Relaxed structures from a DFT study of a Si vacancy near the interface of Si3N4 on Si(001)

They can include metastable forms and reference structures, such as a clean host or a free molecule. Learned potentials proposed many of the starting structures, and made any amorphous part.

A periodic cell (H18N72Si162, charge -1, net moment 1 μB), relaxed in r2SCAN:
252
Lattice="11.5491 0 0 0 11.5491 0 0.5542 0.4135 28.1478" pbc="T T T"
H 7.405 2.549 0.099
N 7.044 3.513 0.126
N 0.09 4.91 0.115
Si 6.571 8.983 0.071
N 6.574 10.676 0.139
H 0.426 5.864 0.172
N 4.173 0.271 0.568
Si 9.811 0.421 0.737
N 4.212 3.886 0.683
Si 10.122 4.557 0.948
Si 9.739 8.462 0.954
Si 2.497 11.561 1.088
Si 1.396 2.115 1.331
Si 5.883 3.761 1.38
Si 2.864 7.809 1.419
Si 5.659 11.488 1.446
Si 5.253 7.859 1.597
Si 10.648 2.365 1.899
Si 2.993 3.657 1.988
Si 9.884 6.403 2.351
Si 9.624 10.236 2.446
Si 5.999 5.862 2.603
Si 2.148 9.786 2.594
Si 2.312 5.871 2.681
Si 6.262 1.873 2.848
Si 5.709 9.734 2.937
Si 4.156 2.38 3.795
Si 8.023 6.076 3.804
Si 0.223 6.197 3.798
Si 11.606 10.057 3.775
Si 7.809 9.942 3.943
Si 4.152 6.046 4.107
Si 10.464 2.457 4.224
Si 3.825 9.958 4.211
Si 7.662 0.466 5.051
Si 8.226 4.023 5.065
Si 11.455 0.445 5.185
Si 0.111 4.266 5.196
Si 7.903 7.971 5.234
Si 0.161 8.108 5.18
Si 3.78 0.488 5.259
Si 4.169 4.112 5.384
Si 4.004 7.983 5.425
Si 5.82 0.364 6.536
Si 2.093 4.129 6.538
Si 6.203 4.092 6.522
Si 9.562 0.318 6.569
Si 1.857 0.4 6.59
Si 2.019 7.999 6.638
Si 5.998 7.993 6.636
Si 9.808 8.026 6.604
Si 9.857 4.306 6.701
Si 9.772 2.276 7.925
Si 2.046 6.043 7.937
Si 6.02 6.022 7.922
Si 5.911 9.95 7.924
Si 2.009 9.957 7.929
Si 5.968 2.241 7.952
Si 2.008 2.272 7.98
Si 9.72 9.943 7.972
Si 9.807 6.171 8.064
Si 4.025 6.037 9.238
Si 3.995 2.249 9.268
Si 7.879 2.247 9.326
Si 11.656 2.248 9.348
Si 3.969 9.894 9.268
Si 7.805 9.894 9.342
Si 11.671 9.887 9.333
Si 0.19 6.064 9.376
Si 7.859 6.092 9.368
Si 4.005 0.283 10.583
Si 7.877 0.299 10.633
Si 11.705 0.283 10.639
Si 3.983 4.16 10.657
Si 7.853 4.167 10.719
Si 11.697 4.159 10.741
Si 3.992 7.94 10.654
Si 11.729 7.955 10.748
Si 7.81 7.965 10.757
Si 5.926 0.306 11.931
Si 9.79 0.206 11.982
Si 2.1 0.283 11.957
Si 5.887 4.162 12.041
Si 9.777 4.149 12.089
Si 2.1 4.153 12.085
Si 2.117 7.917 12.114
Si 5.868 7.921 12.105
Si 9.774 7.883 12.087
Si 9.797 2.137 13.277
Si 5.864 2.202 13.319
Si 2.077 9.928 13.331
Si 5.952 9.949 13.286
Si 2.138 2.175 13.351
Si 9.79 9.831 13.36
Si 2.13 6 13.588
Si 5.854 5.984 13.555
Si 9.782 5.999 13.576
Si 7.839 2.074 14.53
Si 11.723 2.071 14.597
Si 4.034 10.073 14.591
Si 7.849 9.787 14.671
Si 11.707 9.821 14.711
Si 4.012 2.241 14.797
Si 7.792 5.898 14.909
Si 11.749 5.972 14.972
Si 4.009 5.97 15.114
Si 7.843 11.761 15.917
Si 4.117 8.253 15.976
Si 11.642 11.76 16.02
Si 4.005 0.322 16.133
Si 7.859 3.789 16.08
Si 11.717 3.834 16.099
Si 7.76 7.909 16.142
Si 11.842 8.011 16.24
Si 3.992 3.839 16.579
H 9.61 9.81 17.149
Si 9.679 0.698 17.286
Si 9.794 3.179 17.273
Si 9.74 8.318 17.296
Si 2.363 8.681 17.407
Si 6.023 11.724 17.38
Si 1.992 11.795 17.404
Si 5.9 8.551 17.474
Si 6.169 3.241 17.646
Si 1.811 3.324 17.732
N 6.068 10.158 18.182
N 2.114 10.249 18.263
N 6.281 1.567 18.447
N 1.631 1.648 18.48
N 2.781 7.434 18.564
H 6.405 6.715 18.846
N 5.655 7.395 18.754
N 9.81 4.003 18.871
N 1.35 4.53 18.948
H 11.594 7.178 18.908
H 6.805 10.124 18.897
N 6.653 4.338 18.96
N 4.03 5.088 19.45
Si 4.191 6.822 19.428
N 11.139 9.873 19.438
Si 9.931 11.138 19.399
Si 1.364 7.322 19.554
Si 9.832 8.693 19.605
Si 8.232 4.052 19.67
Si 11.339 4.244 19.753
Si 1.25 10.134 19.796
Si 0.789 1.357 20.043
N 8.758 10.052 20.121
N 10.678 0.849 20.229
Si 6.424 1.669 20.207
Si 5.379 4.289 20.21
Si 2.486 4.88 20.281
H 10.057 1.631 20.409
N 7.835 2.596 20.603
N 0.506 2.914 20.64
N 1.641 8.721 20.573
N 5.115 2.685 20.703
N 1.755 6.317 20.827
H 4.033 10.231 20.839
N 1.6 11.523 20.797
N 9.309 7.726 20.968
H 6.137 8.645 20.997
N 8.396 5.022 21.086
N 4.174 7.14 21.211
N 10.959 5.053 21.265
N 5.998 0.522 21.479
Si 2.596 7.698 21.541
H 6.529 5.765 21.641
Si 8.355 9.168 21.587
N 5.791 5.075 21.694
Si 9.598 6.12 21.677
N 6.629 9.179 21.712
N 3.104 4.353 21.832
N 4.003 10.347 21.854
Si 11.259 3.472 22.033
Si 8.306 3.561 21.99
Si 4.902 1.755 22.147
Si 2.668 11.423 22.209
Si 4.302 5.672 22.27
Si 5.712 10.53 22.277
N 3.189 1.526 22.361
N 9.796 2.751 22.363
H 11.621 8.652 22.496
H 10.947 11.524 22.686
Si 2.526 3.065 22.841
N 11.321 7.872 23.073
N 2.436 7.972 23.138
N 0.838 3.026 23.19
N 8.956 9.459 23.22
N 9.261 6.369 23.401
N 8.001 3.757 23.704
N 2.082 10.719 23.739
N 10.852 11.443 23.698
N 8.226 0.882 23.81
N 5.483 1.993 23.787
Si 9.813 8.012 23.827
Si 9.109 2.353 23.876
N 4.264 5.86 23.995
Si 1.127 7.331 23.96
N 6.051 10.765 23.996
Si 9.21 11.009 24.143
N 1.412 5.708 24.19
H 4.439 7.839 24.331
Si 2.674 9.165 24.316
Si 6.605 0.825 24.426
N 3.125 3.449 24.379
Si 8.397 5.275 24.486
H 0.663 5.185 24.648
Si 0.744 11.406 24.65
N 4.306 8.768 24.723
Si 11.983 2.652 24.791
Si 2.88 5.1 24.824
N 7.051 6.226 24.945
N 10.282 2.432 25.043
Si 4.511 2.711 25.063
Si 5.524 5.528 25.123
N 1.307 1.334 25.325
N 1.413 8.36 25.334
Si 5.582 9.705 25.303
N 10.072 8.309 25.549
N 8.796 10.773 25.82
N 5.295 4.003 25.875
N 11.979 3.977 25.879
N 9.168 4.846 25.99
N 11.798 10.63 26.043
N 6.62 0.974 26.166
N 3.952 1.568 26.207
Si 10.329 3.648 26.221
Si 11.637 8.953 26.225
N 6.986 8.773 26.293
Si 8.805 9.167 26.349
Si 6.792 7.002 26.51
N 2.905 5.102 26.58
N 4.837 10.502 26.583
Si 2.312 1.435 26.71
N 5.237 6.377 26.679
Si 5.1 0.58 27.003
H 4.022 10.039 26.962
Si 8.047 11.913 27.019
Si 1.495 4.329 27.171
Si 4.524 4.889 27.226
H 10.242 3.204 27.601
N 1.869 2.757 27.734
Si 8.724 5.072 27.69
N 7.88 6.548 27.713
Si 12.026 10.962 27.725
N 9.13 1.282 27.842
N 2.143 11.58 27.755
N 11.61 9.181 27.978
H 8.408 7.304 28.134
H 2.981 8.245 28.141
N 8.849 9.01 28.065

A periodic cell (H18N72Si162, charge -1, net moment 1 μB), relaxed in r2SCAN:
252
Lattice="11.5491 0 0 0 11.5491 0 0.5542 0.4135 28.1478" pbc="T T T"
N 7.003 3.549 0.009
H 0.378 6.141 0.135
Si 6.591 8.952 0.078
N 6.617 10.636 0.12
N 4.281 0.257 0.593
Si 9.854 0.436 0.634
N 4.154 3.618 0.624
Si 10.124 4.663 0.849
Si 9.744 8.465 0.974
Si 11.137 2.392 1.166
Si 2.64 0.322 1.256
Si 5.819 3.744 1.253
Si 2.845 7.915 1.433
Si 5.763 11.453 1.422
Si 5.242 7.886 1.599
Si 2.937 2.849 1.821
Si 2.234 5.784 2.424
Si 9.845 6.39 2.383
Si 9.701 10.287 2.436
Si 5.928 5.833 2.504
Si 6.371 1.925 2.616
Si 2.247 9.931 2.608
Si 5.793 9.738 2.954
Si 11.008 2.254 3.656
Si 0.259 6.155 3.714
Si 0.148 9.99 3.75
Si 4.316 2.188 3.786
Si 7.925 6.076 3.761
Si 8.399 2.167 3.916
Si 4.038 5.926 3.933
Si 7.906 9.933 3.955
Si 3.908 9.88 4.236
Si 0.1 4.149 5.014
Si 0.102 0.377 5.096
Si 0.192 8.027 5.133
Si 7.973 4.139 5.164
Si 7.912 7.945 5.216
Si 7.928 0.307 5.313
Si 3.992 0.38 5.306
Si 4.107 4.025 5.258
Si 4.013 7.84 5.339
Si 2.051 4.053 6.441
Si 9.848 0.237 6.644
Si 2.009 0.347 6.556
Si 5.959 0.319 6.625
Si 6.04 4.115 6.567
Si 9.856 4.169 6.56
Si 2.05 7.934 6.588
Si 5.99 7.945 6.598
Si 9.846 7.948 6.557
Si 2.044 2.233 7.939
Si 9.831 2.231 7.925
Si 2.056 5.97 7.873
Si 5.994 6.023 7.948
Si 2.077 9.893 7.892
Si 5.97 9.879 7.936
Si 5.994 2.233 7.978
Si 9.838 6.05 7.959
Si 9.831 9.835 7.976
Si 4.005 6.01 9.235
Si 4.009 2.22 9.265
Si 7.923 2.219 9.318
Si 11.712 2.216 9.338
Si 0.204 5.997 9.32
Si 7.9 6.028 9.315
Si 0.21 9.82 9.332
Si 7.88 9.838 9.323
Si 4.013 9.855 9.261
Si 4.022 0.25 10.572
Si 11.733 0.239 10.619
Si 7.902 0.256 10.61
Si 4.004 7.907 10.649
Si 4.004 4.133 10.653
Si 7.891 4.136 10.71
Si 11.735 4.124 10.73
Si 0.214 7.882 10.726
Si 7.869 7.904 10.723
Si 5.949 0.276 11.913
Si 9.814 0.175 11.964
Si 2.119 0.253 11.951
Si 5.915 4.134 12.026
Si 2.127 4.129 12.086
Si 9.812 4.122 12.08
Si 9.811 7.843 12.078
Si 2.136 7.88 12.112
Si 5.907 7.882 12.07
Si 2.155 2.148 13.345
Si 9.817 2.109 13.264
Si 5.883 2.175 13.304
Si 9.807 9.801 13.347
Si 2.086 9.899 13.323
Si 5.971 9.914 13.263
Si 5.88 5.96 13.54
Si 2.152 5.974 13.592
Si 9.81 5.97 13.575
Si 7.856 2.056 14.52
Si 11.739 2.055 14.591
Si 4.051 10.046 14.576
Si 7.862 9.767 14.661
Si 11.72 9.807 14.708
Si 4.029 2.221 14.789
Si 7.812 5.879 14.902
Si 11.77 5.955 14.975
Si 4.032 5.954 15.109
Si 7.848 11.747 15.91
Si 4.127 8.24 15.979
Si 11.652 11.749 16.017
Si 4.014 0.302 16.124
Si 7.862 3.771 16.075
Si 11.724 3.819 16.098
Si 7.768 7.892 16.137
Si 11.853 8 16.239
Si 3.995 3.825 16.572
H 9.62 9.804 17.123
Si 9.685 0.694 17.274
Si 9.798 3.172 17.271
Si 9.747 8.313 17.287
Si 2.369 8.681 17.41
Si 6.028 11.716 17.381
Si 1.997 11.793 17.407
Si 5.908 8.541 17.476
Si 6.162 3.234 17.645
Si 1.81 3.32 17.738
N 6.08 10.149 18.178
N 2.119 10.249 18.267
N 1.633 1.646 18.488
N 6.269 1.56 18.452
N 2.782 7.438 18.57
N 5.657 7.394 18.764
N 9.808 4 18.866
H 6.402 6.708 18.856
H 11.595 7.184 18.904
H 6.819 10.118 18.893
N 6.639 4.341 18.951
N 1.343 4.528 18.953
Si 4.189 6.827 19.438
N 11.137 9.885 19.427
Si 9.931 11.151 19.388
N 4.023 5.095 19.453
Si 1.361 7.329 19.556
Si 9.828 8.709 19.591
Si 8.223 4.061 19.655
Si 11.332 4.246 19.762
Si 1.246 10.14 19.796
Si 0.785 1.362 20.054
N 8.752 10.069 20.103
N 10.671 0.861 20.221
Si 6.409 1.677 20.217
Si 5.37 4.295 20.213
Si 2.477 4.889 20.284
H 10.05 1.64 20.412
N 7.818 2.613 20.595
N 1.633 8.728 20.573
N 5.104 2.695 20.717
N 0.5 2.92 20.656
N 1.747 6.326 20.832
N 1.587 11.522 20.808
H 4.02 10.242 20.863
N 9.31 7.752 20.957
H 6.147 8.671 20.992
N 8.383 5.046 21.062
N 4.166 7.145 21.222
N 10.945 5.06 21.271
N 5.986 0.538 21.498
Si 2.59 7.711 21.549
H 6.501 5.79 21.643
Si 8.36 9.199 21.581
N 5.778 5.083 21.7
Si 9.583 6.145 21.665
N 6.634 9.201 21.713
N 3.086 4.359 21.834
N 3.994 10.361 21.878
Si 11.237 3.474 22.044
Si 8.282 3.59 21.974
Si 4.873 1.76 22.16
Si 2.652 11.434 22.229
N 3.157 1.541 22.342
Si 4.283 5.672 22.283
Si 5.708 10.541 22.294
N 9.763 2.768 22.351
H 11.624 8.639 22.468
Si 2.494 3.07 22.831
H 11.024 11.489 22.789
N 11.323 7.88 23.071
N 2.428 8.018 23.141
N 0.809 3.016 23.21
N 8.979 9.509 23.206
N 9.215 6.425 23.378
N 7.963 3.798 23.679
N 8.207 0.91 23.832
N 5.402 1.954 23.831
Si 9.818 8.053 23.822
N 2.096 10.777 23.793
N 10.883 11.469 23.798
Si 9.072 2.392 23.867
N 4.226 5.859 24.009
Si 1.13 7.352 23.963
N 6.056 10.766 24.008
N 1.4 5.724 24.188
Si 9.218 11.045 24.16
H 4.444 7.861 24.33
Si 2.671 9.192 24.343
Si 6.58 0.832 24.447
N 3.082 3.442 24.367
Si 8.337 5.337 24.45
H 0.631 5.222 24.64
Si 11.957 2.702 24.831
Si 2.847 5.083 24.827
N 4.299 8.773 24.755
Si 0.789 11.471 24.755
N 6.984 6.271 24.935
N 10.248 2.487 25.023
Si 4.435 2.71 25.101
Si 5.482 5.528 25.141
N 1.42 8.359 25.344
Si 5.555 9.741 25.325
N 1.255 1.417 25.492
N 10.09 8.361 25.544
N 5.275 3.992 25.847
N 8.786 10.791 25.826
N 11.919 4.053 25.89
N 9.131 4.938 25.93
N 11.938 10.631 26.136
N 6.571 0.996 26.182
Si 10.261 3.725 26.17
N 6.957 8.794 26.319
Si 11.67 8.96 26.265
N 3.834 1.74 26.407
Si 8.808 9.183 26.352
Si 6.739 7.014 26.525
N 4.736 10.602 26.522
N 2.879 5.011 26.588
N 5.21 6.32 26.735
Si 5.032 0.651 27.028
Si 2.165 1.625 26.963
H 4.031 10.072 27.022
Si 8.021 11.92 27.01
Si 1.386 4.484 27.215
Si 4.493 4.796 27.237
H 10.043 3.224 27.515
Si 8.698 5.112 27.636
N 7.854 6.581 27.707
N 9.104 1.296 27.829
Si 12.072 10.962 27.824
N 1.481 2.943 28.02
N 11.641 9.16 28.024
N 2.089 11.81 28.037
H 7.894 2.995 28.086
N 12.072 5.65 28.091
H 8.426 7.334 28.077
H 3.046 8.45 28.132
N 8.873 8.997 28.062

A periodic cell (H18N72Si162, charge -2), relaxed in r2SCAN:
252
Lattice="11.5491 0 0 0 11.5491 0 0.5542 0.4135 28.1478" pbc="T T T"
H 2.434 7.856 0.004
H 7.358 2.565 0.07
N 7.002 3.528 0.089
N 0.06 4.898 0.122
Si 6.569 9 0.101
N 6.561 10.693 0.14
H 0.405 5.845 0.213
N 4.166 0.276 0.578
Si 9.811 0.42 0.735
N 4.186 3.895 0.682
Si 10.096 4.534 0.97
Si 9.738 8.452 0.962
Si 2.488 0.017 1.103
Si 1.37 2.115 1.351
Si 5.861 3.769 1.372
Si 2.862 7.821 1.434
Si 5.666 11.535 1.462
Si 5.251 7.883 1.623
Si 10.616 2.339 1.936
Si 2.976 3.66 1.997
Si 9.86 6.393 2.362
Si 9.643 10.225 2.45
Si 5.991 5.876 2.599
Si 2.156 9.789 2.61
Si 2.296 5.871 2.684
Si 6.305 1.949 2.848
Si 5.743 9.773 2.95
Si 4.18 2.405 3.784
Si 0.198 6.13 3.806
Si 7.994 6.123 3.824
Si 11.62 10.011 3.792
Si 7.847 9.982 3.971
Si 4.142 6.05 4.105
Si 3.849 9.969 4.214
Si 10.263 2.289 4.262
Si 7.891 0.535 5.031
Si 8.106 4.046 5.003
Si 11.516 0.392 5.198
Si 11.574 4.148 5.153
Si 7.91 8.008 5.232
Si 0.161 8.053 5.179
Si 3.859 0.502 5.258
Si 4.129 4.118 5.39
Si 4.014 7.988 5.423
Si 5.954 0.403 6.473
Si 2.03 4.102 6.508
Si 6.167 4.132 6.522
Si 9.659 0.229 6.633
Si 1.922 0.378 6.583
Si 9.776 4.261 6.648
Si 2.026 7.982 6.632
Si 6.008 8.009 6.638
Si 9.814 7.995 6.609
Si 9.781 2.246 7.91
Si 5.989 2.254 7.931
Si 2.034 6.017 7.918
Si 6.004 6.039 7.928
Si 2.045 9.941 7.927
Si 5.956 9.985 7.894
Si 2.018 2.258 7.97
Si 9.797 6.118 8.038
Si 9.775 9.882 8.02
Si 4.012 6.034 9.232
Si 4.01 9.893 9.25
Si 4.012 2.243 9.25
Si 7.891 2.235 9.314
Si 11.664 2.239 9.336
Si 7.828 9.876 9.344
Si 11.73 6.046 9.359
Si 7.859 6.08 9.36
Si 11.72 9.857 9.354
Si 4.015 0.278 10.572
Si 7.885 0.288 10.627
Si 11.715 0.274 10.633
Si 3.994 4.152 10.647
Si 4.003 7.938 10.646
Si 11.709 4.147 10.734
Si 7.862 4.155 10.711
Si 7.819 7.949 10.755
Si 11.749 7.926 10.753
Si 5.934 0.295 11.925
Si 9.799 0.199 11.976
Si 2.11 0.276 11.951
Si 5.897 4.151 12.035
Si 2.112 4.144 12.08
Si 9.787 4.14 12.082
Si 2.134 7.904 12.116
Si 5.876 7.906 12.102
Si 9.785 7.873 12.082
Si 9.804 2.13 13.273
Si 2.146 2.168 13.348
Si 5.87 2.192 13.314
Si 2.082 9.92 13.326
Si 5.955 9.938 13.28
Si 9.795 9.823 13.355
Si 2.145 5.989 13.588
Si 5.862 5.972 13.553
Si 9.791 5.99 13.572
Si 7.845 2.067 14.527
Si 11.729 2.065 14.594
Si 4.039 10.063 14.588
Si 7.853 9.779 14.667
Si 11.712 9.816 14.709
Si 4.019 2.233 14.796
Si 7.8 5.89 14.907
Si 11.759 5.964 14.967
Si 4.018 5.958 15.116
Si 7.846 11.754 15.915
Si 4.12 8.245 15.976
Si 11.646 11.754 16.018
Si 4.008 0.314 16.133
Si 7.861 3.782 16.08
Si 11.72 3.827 16.099
Si 7.763 7.902 16.14
Si 11.845 8.003 16.237
Si 3.995 3.829 16.58
H 9.614 9.803 17.149
Si 9.681 0.692 17.285
Si 9.795 3.173 17.274
Si 9.742 8.311 17.294
Si 2.365 8.675 17.406
Si 6.026 11.717 17.38
Si 1.993 11.789 17.404
Si 5.902 8.544 17.474
Si 6.169 3.234 17.647
Si 1.812 3.317 17.733
N 6.071 10.151 18.183
N 2.114 10.243 18.265
N 1.63 1.641 18.483
N 6.281 1.559 18.45
N 2.782 7.429 18.566
N 5.655 7.392 18.76
N 9.807 3.997 18.873
H 6.407 6.716 18.859
H 11.595 7.173 18.907
H 6.81 10.118 18.897
N 6.65 4.332 18.962
N 1.348 4.523 18.951
Si 4.19 6.818 19.432
N 11.138 9.867 19.44
Si 9.93 11.133 19.396
N 4.028 5.085 19.452
Si 1.364 7.318 19.554
Si 9.829 8.687 19.603
Si 8.229 4.046 19.672
Si 11.336 4.238 19.755
Si 1.249 10.129 19.796
Si 0.786 1.352 20.045
N 8.755 10.046 20.117
N 10.674 0.842 20.23
Si 6.419 1.665 20.21
Si 5.375 4.284 20.211
Si 2.483 4.876 20.283
H 10.053 1.624 20.413
N 7.83 2.592 20.606
N 0.5 2.908 20.642
N 1.641 8.717 20.572
N 5.11 2.681 20.705
N 1.752 6.313 20.828
H 4.032 10.235 20.84
N 1.596 11.518 20.798
N 9.303 7.721 20.965
H 6.134 8.65 20.991
N 8.391 5.018 21.087
N 4.171 7.135 21.215
N 10.955 5.048 21.266
N 5.992 0.519 21.482
Si 2.592 7.693 21.545
H 6.527 5.757 21.647
Si 8.352 9.165 21.586
N 5.786 5.07 21.697
Si 9.593 6.117 21.68
N 6.625 9.178 21.71
N 3.1 4.347 21.833
N 4 10.344 21.855
Si 11.253 3.466 22.035
Si 8.301 3.558 21.994
Si 4.896 1.753 22.152
Si 2.663 11.419 22.213
Si 4.296 5.667 22.275
Si 5.708 10.527 22.284
N 3.182 1.523 22.36
N 9.79 2.747 22.363
H 11.613 8.657 22.509
H 10.942 11.521 22.691
Si 2.52 3.061 22.844
N 11.312 7.868 23.073
N 2.429 7.971 23.14
N 0.832 3.02 23.192
N 8.952 9.458 23.216
N 9.252 6.368 23.402
N 7.995 3.755 23.705
N 2.075 10.716 23.741
N 10.846 11.44 23.702
N 8.218 0.881 23.81
N 5.474 1.991 23.791
Si 9.805 8.011 23.833
Si 9.103 2.351 23.879
N 4.254 5.857 23.997
Si 1.119 7.328 23.961
N 6.045 10.763 23.999
Si 9.202 11.007 24.146
N 1.403 5.704 24.187
H 4.433 7.838 24.338
Si 2.666 9.163 24.321
Si 6.597 0.825 24.432
N 3.116 3.446 24.38
Si 8.39 5.273 24.493
H 0.656 5.184 24.654
N 4.3 8.769 24.725
Si 0.739 11.405 24.657
Si 11.979 2.651 24.797
Si 2.869 5.096 24.83
N 7.042 6.223 24.947
N 10.277 2.432 25.043
Si 4.501 2.709 25.071
Si 5.514 5.528 25.129
N 1.302 1.332 25.331
N 1.404 8.356 25.333
Si 5.578 9.704 25.312
N 10.061 8.311 25.551
N 8.783 10.77 25.816
N 5.279 4.005 25.878
N 11.973 3.977 25.879
N 9.166 4.846 25.99
N 11.795 10.625 26.046
N 6.611 0.978 26.167
N 3.943 1.57 26.216
Si 10.323 3.647 26.226
Si 11.628 8.95 26.23
N 6.975 8.775 26.287
Si 8.79 9.166 26.355
Si 6.781 7.008 26.513
N 2.888 5.102 26.583
N 4.824 10.509 26.58
Si 2.302 1.435 26.725
N 5.225 6.38 26.678
Si 5.093 0.581 27.017
H 4.024 10.037 26.978
Si 8.04 11.915 27.021
Si 1.479 4.326 27.183
Si 4.507 4.894 27.232
H 10.241 3.198 27.604
N 1.849 2.754 27.746
Si 8.711 5.074 27.693
N 7.881 6.558 27.703
Si 12.02 10.958 27.733
N 9.136 1.278 27.828
N 2.138 11.577 27.764
N 11.605 9.171 27.977
H 8.394 7.311 28.145
N 8.842 9.021 28.071
